Relaxed structures from a DFT study of CH3C(C)C(C)CH3 adsorbed on Ru(0001)

They can include metastable forms and reference structures, such as a clean host or a free molecule. Learned potentials proposed many of the starting structures, and made any amorphous part.

A slab (C6H6Ru64), relaxed in rev-vdW-DF2 with the first 32 atoms held:
76
Lattice="10.8425 0 0 -5.4212 9.3898 0 0 0 25" pbc="T T F"
Ru 0 1.565 6
Ru 2.711 1.565 6
Ru 5.421 1.565 6
Ru 8.132 1.565 6
Ru -1.355 3.912 6
Ru 1.355 3.912 6
Ru 4.066 3.912 6
Ru 6.777 3.912 6
Ru -2.711 6.26 6
Ru 0 6.26 6
Ru 2.711 6.26 6
Ru 5.421 6.26 6
Ru -4.066 8.607 6
Ru -1.355 8.607 6
Ru 1.355 8.607 6
Ru 4.066 8.607 6
Ru 1.355 0.783 8.138
Ru 4.066 0.783 8.138
Ru 6.777 0.783 8.138
Ru 9.487 0.783 8.138
Ru 0 3.13 8.138
Ru 2.711 3.13 8.138
Ru 5.421 3.13 8.138
Ru 8.132 3.13 8.138
Ru -1.355 5.477 8.138
Ru 1.355 5.477 8.138
Ru 4.066 5.477 8.138
Ru 6.777 5.477 8.138
Ru -2.711 7.825 8.138
Ru 0 7.825 8.138
Ru 2.711 7.825 8.138
Ru 5.421 7.825 8.138
Ru 4.068 3.878 10.233
Ru 2.713 6.249 10.246
Ru 5.433 6.25 10.248
Ru 2.712 1.549 10.27
Ru 5.433 1.549 10.271
Ru 0.009 1.566 10.27
Ru 8.136 1.564 10.271
Ru -1.349 3.913 10.272
Ru 1.361 3.923 10.274
Ru 6.779 3.921 10.277
Ru -2.715 6.257 10.284
Ru 0.022 6.252 10.283
Ru -4.055 8.601 10.276
Ru -1.35 8.613 10.273
Ru 1.355 8.6 10.277
Ru 4.073 8.623 10.267
Ru 1.354 0.783 12.33
Ru 4.072 0.791 12.331
Ru 6.784 0.786 12.331
Ru 9.495 0.824 12.327
Ru 2.713 3.089 12.324
Ru 5.418 3.087 12.327
Ru 0.013 3.154 12.337
Ru 8.123 3.152 12.336
Ru -1.351 5.476 12.34
Ru -2.673 7.841 12.334
Ru -0.032 7.836 12.334
Ru 4.067 5.402 12.364
Ru 6.808 5.48 12.449
Ru 2.728 7.893 12.383
Ru 5.413 7.895 12.382
Ru 1.331 5.477 12.455
C 5.377 6.245 13.648
C 2.763 6.243 13.651
C 3.327 7.192 14.56
C 4.813 7.191 14.559
H -4.179 7.801 15.464
H 1.476 7.795 15.469
C 2.555 7.861 15.663
C 5.585 7.858 15.663
H 2.827 8.922 15.764
H 5.305 8.916 15.774
H 2.766 7.367 16.628
H 5.382 7.356 16.626

A slab (C6H6Ru64), relaxed in rev-vdW-DF2 with the first 32 atoms held:
76
Lattice="10.8425 0 0 -5.4212 9.3898 0 0 0 25" pbc="T T F"
Ru 0 1.565 6
Ru 2.711 1.565 6
Ru 5.421 1.565 6
Ru 8.132 1.565 6
Ru -1.355 3.912 6
Ru 1.355 3.912 6
Ru 4.066 3.912 6
Ru 6.777 3.912 6
Ru -2.711 6.26 6
Ru 0 6.26 6
Ru 2.711 6.26 6
Ru 5.421 6.26 6
Ru -4.066 8.607 6
Ru -1.355 8.607 6
Ru 1.355 8.607 6
Ru 4.066 8.607 6
Ru 1.355 0.783 8.138
Ru 4.066 0.783 8.138
Ru 6.777 0.783 8.138
Ru 9.487 0.783 8.138
Ru 0 3.13 8.138
Ru 2.711 3.13 8.138
Ru 5.421 3.13 8.138
Ru 8.132 3.13 8.138
Ru -1.355 5.477 8.138
Ru 1.355 5.477 8.138
Ru 4.066 5.477 8.138
Ru 6.777 5.477 8.138
Ru -2.711 7.825 8.138
Ru 0 7.825 8.138
Ru 2.711 7.825 8.138
Ru 5.421 7.825 8.138
Ru 0.002 1.572 10.267
Ru 2.717 1.563 10.265
Ru 5.427 1.573 10.264
Ru 8.135 1.56 10.279
Ru -1.346 3.905 10.27
Ru 1.349 3.914 10.278
Ru 4.087 3.911 10.278
Ru 6.78 3.907 10.267
Ru -2.704 6.255 10.276
Ru 0.01 6.257 10.264
Ru 2.716 6.268 10.269
Ru 5.422 6.256 10.264
Ru -4.058 8.601 10.266
Ru -1.35 8.604 10.264
Ru 1.358 8.6 10.267
Ru 4.077 8.602 10.265
Ru 6.772 0.72 12.325
Ru 9.492 0.72 12.325
Ru 1.349 0.799 12.328
Ru 4.079 0.8 12.329
Ru 2.714 3.131 12.333
Ru 1.395 5.498 12.33
Ru 4.032 5.496 12.33
Ru -2.706 7.805 12.339
Ru -0.01 7.817 12.332
Ru 2.717 7.845 12.327
Ru 5.437 7.821 12.333
Ru 0.087 3.102 12.41
Ru 5.34 3.099 12.413
Ru -1.342 5.58 12.399
Ru 6.771 5.578 12.398
Ru 8.132 3.03 12.46
C -1.268 4.02 13.607
C 6.696 4.022 13.61
C 7.418 3.369 14.665
C 8.853 3.37 14.665
H -0.162 2.595 15.499
H 5.594 2.581 15.492
H 6.977 1.463 15.611
H 9.306 1.465 15.606
C -1.244 2.525 15.668
C 6.675 2.521 15.667
H -1.472 2.873 16.689
H 6.896 2.875 16.688
